Relaxed surfaces of Zr6P2N (C2/m)

Miller indices refer to the conventional cell with roughly a = 10.9 Å, b = 3.5 Å, c = 8.5 Å, beta = 91.1°. A slab's termination, or an adsorbate's site, needn't be the most stable one. Unless it was free, the lattice is the bulk crystal's, which may come from another functional.

A (310) slab (3 N, 6 P and 18 Zr atoms), relaxed in RPBE:
27
Lattice="7.6063 0 0 -0.1256 8.5076 0 0 0 21.3447" pbc="T T F"
P 1.732 2.118 7.428
Zr 7.184 3.731 7.841
Zr 6.982 0.551 7.975
Zr 4.38 2.223 8.014
N 4.763 0.042 8.209
P 0.217 6.445 8.277
Zr 2.464 4.804 8.404
Zr 2.472 8.111 8.479
Zr 5.166 6.443 8.76
P 6.74 2.227 9.961
Zr 1.851 2.184 10.13
Zr 4.699 0.54 10.59
N 2.44 0.036 10.672
Zr 4.661 3.779 10.674
Zr 0.093 4.8 10.67
Zr 0.055 8.04 10.755
Zr 2.902 6.395 11.215
P 5.62 6.352 11.384
Zr 7.194 2.136 12.585
Zr 2.281 0.468 12.866
Zr 2.29 3.776 12.941
N 0.116 0.03 13.135
P 4.536 2.134 13.068
Zr 0.374 6.357 13.331
Zr 5.378 8.028 13.37
Zr 5.176 4.849 13.503
P 3.022 6.461 13.917

A (310) slab with N added as an adsorbate (4 N, 6 P and 18 Zr atoms), relaxed in RPBE with the first 14 atoms held:
28
Lattice="7.6063 0 0 -0.1256 8.5076 0 0 0 21.3447" pbc="T T F"
P 1.732 2.118 6.178
Zr 7.184 3.731 6.591
Zr 6.982 0.551 6.725
Zr 4.38 2.223 6.764
N 4.763 0.042 6.959
P 0.217 6.445 7.027
Zr 2.464 4.804 7.154
Zr 2.472 8.111 7.229
Zr 5.166 6.443 7.51
P 6.74 2.227 8.711
Zr 1.851 2.184 8.88
Zr 4.699 0.54 9.34
N 2.44 0.036 9.422
Zr 4.661 3.779 9.424
Zr 0.046 4.812 9.525
Zr 0.063 8.03 9.526
Zr 2.898 6.395 9.986
P 5.573 6.418 10.088
Zr 7.179 2.174 11.35
Zr 2.294 0.523 11.595
Zr 2.223 3.81 11.727
P 4.546 2.156 11.827
N 0.127 0.065 11.913
N 0.046 4.269 11.953
Zr 5.414 8.016 12.137
Zr 5.419 4.824 12.155
Zr 0.486 6.412 12.215
P 3.105 6.427 12.686

A (310) slab with CO added as an adsorbate (1 C, 3 N, 1 O, 6 P and 18 Zr atoms), relaxed in r2SCAN with the first 14 atoms held:
29
Lattice="7.5623 0 0 -0.1246 8.4473 0 0 0 21.3161" pbc="T T F"
P 1.723 2.107 6.18
Zr 7.14 3.706 6.585
Zr 6.941 0.547 6.722
Zr 4.354 2.214 6.763
N 4.74 0.053 6.974
P 0.214 6.402 7.022
Zr 2.458 4.779 7.149
Zr 2.464 8.051 7.225
Zr 5.131 6.392 7.501
P 6.711 2.209 8.704
Zr 1.85 2.17 8.866
Zr 4.679 0.529 9.329
N 2.433 0.036 9.408
Zr 4.641 3.752 9.412
Zr 0.076 7.964 9.513
Zr 0.095 4.779 9.557
Zr 2.878 6.344 9.996
P 5.545 6.372 10.063
Zr 7.118 2.087 11.303
Zr 2.309 0.502 11.577
P 4.504 2.119 11.758
Zr 2.231 3.748 11.834
N 0.15 0.064 11.866
C 7.477 4.172 12.047
Zr 5.389 7.968 12.097
Zr 5.275 4.829 12.158
Zr 0.484 6.382 12.253
P 3.15 6.591 12.672
O 0.796 4.455 13.162

A (310) slab with CO added as an adsorbate (1 C, 3 N, 1 O, 6 P and 18 Zr atoms), relaxed in r2SCAN with the first 14 atoms held:
29
Lattice="7.5623 0 0 -0.1246 8.4473 0 0 0 21.3161" pbc="T T F"
P 1.723 2.107 6.18
Zr 7.14 3.706 6.585
Zr 6.941 0.547 6.722
Zr 4.354 2.214 6.763
N 4.74 0.053 6.974
P 0.214 6.402 7.022
Zr 2.458 4.779 7.149
Zr 2.464 8.051 7.225
Zr 5.131 6.392 7.501
P 6.711 2.209 8.704
Zr 1.85 2.17 8.866
Zr 4.679 0.529 9.329
N 2.433 0.036 9.408
Zr 4.641 3.752 9.412
Zr 0.072 7.975 9.521
Zr 0.089 4.764 9.557
Zr 2.919 6.377 9.954
P 5.564 6.344 10.067
Zr 7.121 2.136 11.334
Zr 2.329 0.524 11.543
Zr 2.286 3.757 11.719
P 4.534 2.121 11.795
N 0.173 0.033 11.854
C -0.008 4.252 12.048
Zr 5.406 7.966 12.097
Zr 5.341 4.826 12.17
Zr 0.558 6.426 12.28
P 3.138 6.481 12.662
O 0.646 3.196 12.869

A (310) slab with O added as an adsorbate (3 N, 1 O, 6 P and 18 Zr atoms), relaxed in r2SCAN with the first 14 atoms held:
28
Lattice="7.5623 0 0 -0.1246 8.4473 0 0 0 21.3161" pbc="T T F"
P 1.723 2.107 6.18
Zr 7.14 3.706 6.585
Zr 6.941 0.547 6.722
Zr 4.354 2.214 6.763
N 4.74 0.053 6.974
P 0.214 6.402 7.022
Zr 2.458 4.779 7.149
Zr 2.464 8.051 7.225
Zr 5.131 6.392 7.501
P 6.711 2.209 8.704
Zr 1.85 2.17 8.866
Zr 4.679 0.529 9.329
N 2.433 0.036 9.408
Zr 4.641 3.752 9.412
Zr 0.049 4.774 9.479
Zr 0.066 7.985 9.498
Zr 2.889 6.342 9.955
P 5.551 6.37 10.072
Zr 7.157 2.14 11.318
Zr 2.293 0.52 11.571
Zr 2.258 3.768 11.669
P 4.529 2.141 11.816
N 0.127 0.055 11.858
O 0.039 4.243 11.912
Zr 5.318 4.8 12.133
Zr 0.45 6.377 12.131
Zr 5.37 7.952 12.115
P 3.06 6.361 12.638

A (310) slab with O added as an adsorbate (3 N, 1 O, 6 P and 18 Zr atoms), relaxed in r2SCAN with the first 14 atoms held:
28
Lattice="7.5623 0 0 -0.1246 8.4473 0 0 0 21.3161" pbc="T T F"
P 1.723 2.107 6.18
Zr 7.14 3.706 6.585
Zr 6.941 0.547 6.722
Zr 4.354 2.214 6.763
N 4.74 0.053 6.974
P 0.214 6.402 7.022
Zr 2.458 4.779 7.149
Zr 2.464 8.051 7.225
Zr 5.131 6.392 7.501
P 6.711 2.209 8.704
Zr 1.85 2.17 8.866
Zr 4.679 0.529 9.329
N 2.433 0.036 9.408
Zr 4.641 3.752 9.412
Zr 0.071 4.783 9.474
Zr 0.061 7.984 9.514
Zr 2.865 6.333 9.943
P 5.545 6.358 10.068
Zr 7.193 2.121 11.316
Zr 2.341 0.484 11.577
Zr 2.305 3.73 11.659
N 0.191 0.037 11.824
P 4.564 2.118 11.829
Zr 5.409 7.947 12.139
Zr 5.25 4.803 12.206
Zr 0.487 6.373 12.201
P 3.029 6.403 12.618
O 6.244 6.312 13.206

A (310) slab (4 N, 8 P and 24 Zr atoms), relaxed in r2SCAN:
36
Lattice="7.5623 0 0 -0.1246 8.4473 0 0 0 23.8351" pbc="T T F"
P 1.701 2.062 7.504
Zr 4.331 2.175 7.915
Zr 7.137 3.704 7.855
Zr 6.957 0.534 7.975
N 4.723 0.054 8.187
P 0.226 6.409 8.269
Zr 2.425 4.748 8.375
Zr 2.414 8.049 8.493
Zr 5.135 6.394 8.682
P 6.744 2.204 9.964
Zr 1.91 2.177 10.225
Zr 4.664 0.474 10.494
Zr 4.68 3.806 10.473
N 2.396 0.007 10.684
Zr 0.127 4.806 10.674
Zr 0.051 8.005 10.85
Zr 2.862 6.331 11.219
P 5.548 6.335 11.282
P 4.323 2.149 12.553
Zr 7.009 2.152 12.616
Zr 2.257 0.479 12.986
N 0.037 0.029 13.151
Zr 2.181 3.677 13.161
Zr 5.206 8.009 13.342
Zr 5.191 4.677 13.362
Zr 0.398 6.307 13.61
P 3.127 6.279 13.871
Zr 4.735 2.089 15.153
Zr 7.457 0.435 15.342
Zr 7.446 3.735 15.46
P 2.082 2.074 15.566
N 5.147 8.429 15.649
Zr 5.54 6.308 15.92
Zr 2.913 7.949 15.86
Zr 2.733 4.779 15.98
P 0.607 6.421 16.331

A (310) slab with CO added as an adsorbate (1 C, 4 N, 1 O, 8 P and 24 Zr atoms), relaxed in r2SCAN with the first 18 atoms held:
38
Lattice="7.5623 0 0 -0.1246 8.4473 0 0 0 23.8351" pbc="T T F"
P 1.701 2.062 6.254
Zr 7.137 3.704 6.605
Zr 6.957 0.534 6.725
Zr 4.331 2.175 6.665
N 4.723 0.054 6.937
P 0.226 6.409 7.019
Zr 2.425 4.748 7.125
Zr 2.414 8.049 7.243
Zr 5.135 6.394 7.432
P 6.744 2.204 8.714
Zr 1.91 2.177 8.975
Zr 4.664 0.474 9.244
Zr 4.68 3.806 9.223
N 2.396 0.007 9.434
Zr 0.127 4.806 9.424
Zr 0.051 8.005 9.6
Zr 2.862 6.331 9.969
P 5.548 6.335 10.032
Zr 7.009 2.144 11.344
P 4.326 2.186 11.296
Zr 2.264 0.487 11.728
N 0.044 0.027 11.905
Zr 2.169 3.695 11.905
Zr 5.215 7.992 12.111
Zr 5.195 4.709 12.212
Zr 0.39 6.31 12.388
P 3.077 6.333 12.565
Zr 4.679 2.056 13.886
Zr 7.474 0.467 14.084
P 2.058 2.081 14.27
N 5.292 0.032 14.418
Zr 7.378 3.747 14.36
C 5.05 4.159 14.606
Zr 2.948 7.949 14.6
Zr 2.832 4.802 14.666
Zr 5.626 6.368 14.825
P 0.72 6.548 15.1
O 5.939 4.423 15.716

A (310) slab with CO added as an adsorbate (1 C, 4 N, 1 O, 8 P and 24 Zr atoms), relaxed in r2SCAN with the first 18 atoms held:
38
Lattice="7.5623 0 0 -0.1246 8.4473 0 0 0 23.8351" pbc="T T F"
P 1.701 2.062 6.254
Zr 7.137 3.704 6.605
Zr 6.957 0.534 6.725
Zr 4.331 2.175 6.665
N 4.723 0.054 6.937
P 0.226 6.409 7.019
Zr 2.425 4.748 7.125
Zr 2.414 8.049 7.243
Zr 5.135 6.394 7.432
P 6.744 2.204 8.714
Zr 1.91 2.177 8.975
Zr 4.664 0.474 9.244
Zr 4.68 3.806 9.223
N 2.396 0.007 9.434
Zr 0.127 4.806 9.424
Zr 0.051 8.005 9.6
Zr 2.862 6.331 9.969
P 5.548 6.335 10.032
P 4.336 2.168 11.3
Zr 7.003 2.171 11.368
Zr 2.269 0.479 11.716
N 0.051 0.034 11.902
Zr 2.198 3.69 11.871
Zr 5.215 7.997 12.122
Zr 5.133 4.737 12.268
Zr 0.391 6.294 12.331
P 3.039 6.335 12.552
Zr 4.762 2.071 13.887
Zr 7.514 0.474 14.055
Zr 7.444 3.756 14.182
P 2.117 2.097 14.272
N 5.206 8.439 14.422
Zr 2.959 7.966 14.562
C 5.252 4.132 14.684
Zr 2.966 4.764 14.697
Zr 5.682 6.373 14.935
P 0.726 6.449 15.061
O 4.706 4.772 15.911

A (310) slab with O added as an adsorbate (4 N, 1 O, 8 P and 24 Zr atoms), relaxed in r2SCAN with the first 18 atoms held:
37
Lattice="7.5623 0 0 -0.1246 8.4473 0 0 0 23.8351" pbc="T T F"
P 1.701 2.062 6.254
Zr 7.137 3.704 6.605
Zr 6.957 0.534 6.725
Zr 4.331 2.175 6.665
N 4.723 0.054 6.937
P 0.226 6.409 7.019
Zr 2.425 4.748 7.125
Zr 2.414 8.049 7.243
Zr 5.135 6.394 7.432
P 6.744 2.204 8.714
Zr 1.91 2.177 8.975
Zr 4.664 0.474 9.244
Zr 4.68 3.806 9.223
N 2.396 0.007 9.434
Zr 0.127 4.806 9.424
Zr 0.051 8.005 9.6
Zr 2.862 6.331 9.969
P 5.548 6.335 10.032
P 4.335 2.157 11.317
Zr 7.012 2.172 11.368
Zr 2.266 0.469 11.727
N 0.047 0.031 11.911
Zr 2.198 3.681 11.89
Zr 5.213 8.002 12.106
Zr 5.15 4.712 12.156
Zr 0.392 6.287 12.349
P 3.069 6.339 12.577
Zr 4.726 2.106 13.916
Zr 7.466 0.48 14.081
Zr 7.403 3.765 14.219
P 2.084 2.11 14.332
N 5.274 0.019 14.417
O 5.164 4.221 14.499
Zr 2.868 4.778 14.646
Zr 2.922 7.933 14.624
Zr 5.585 6.364 14.732
P 0.636 6.368 15.074
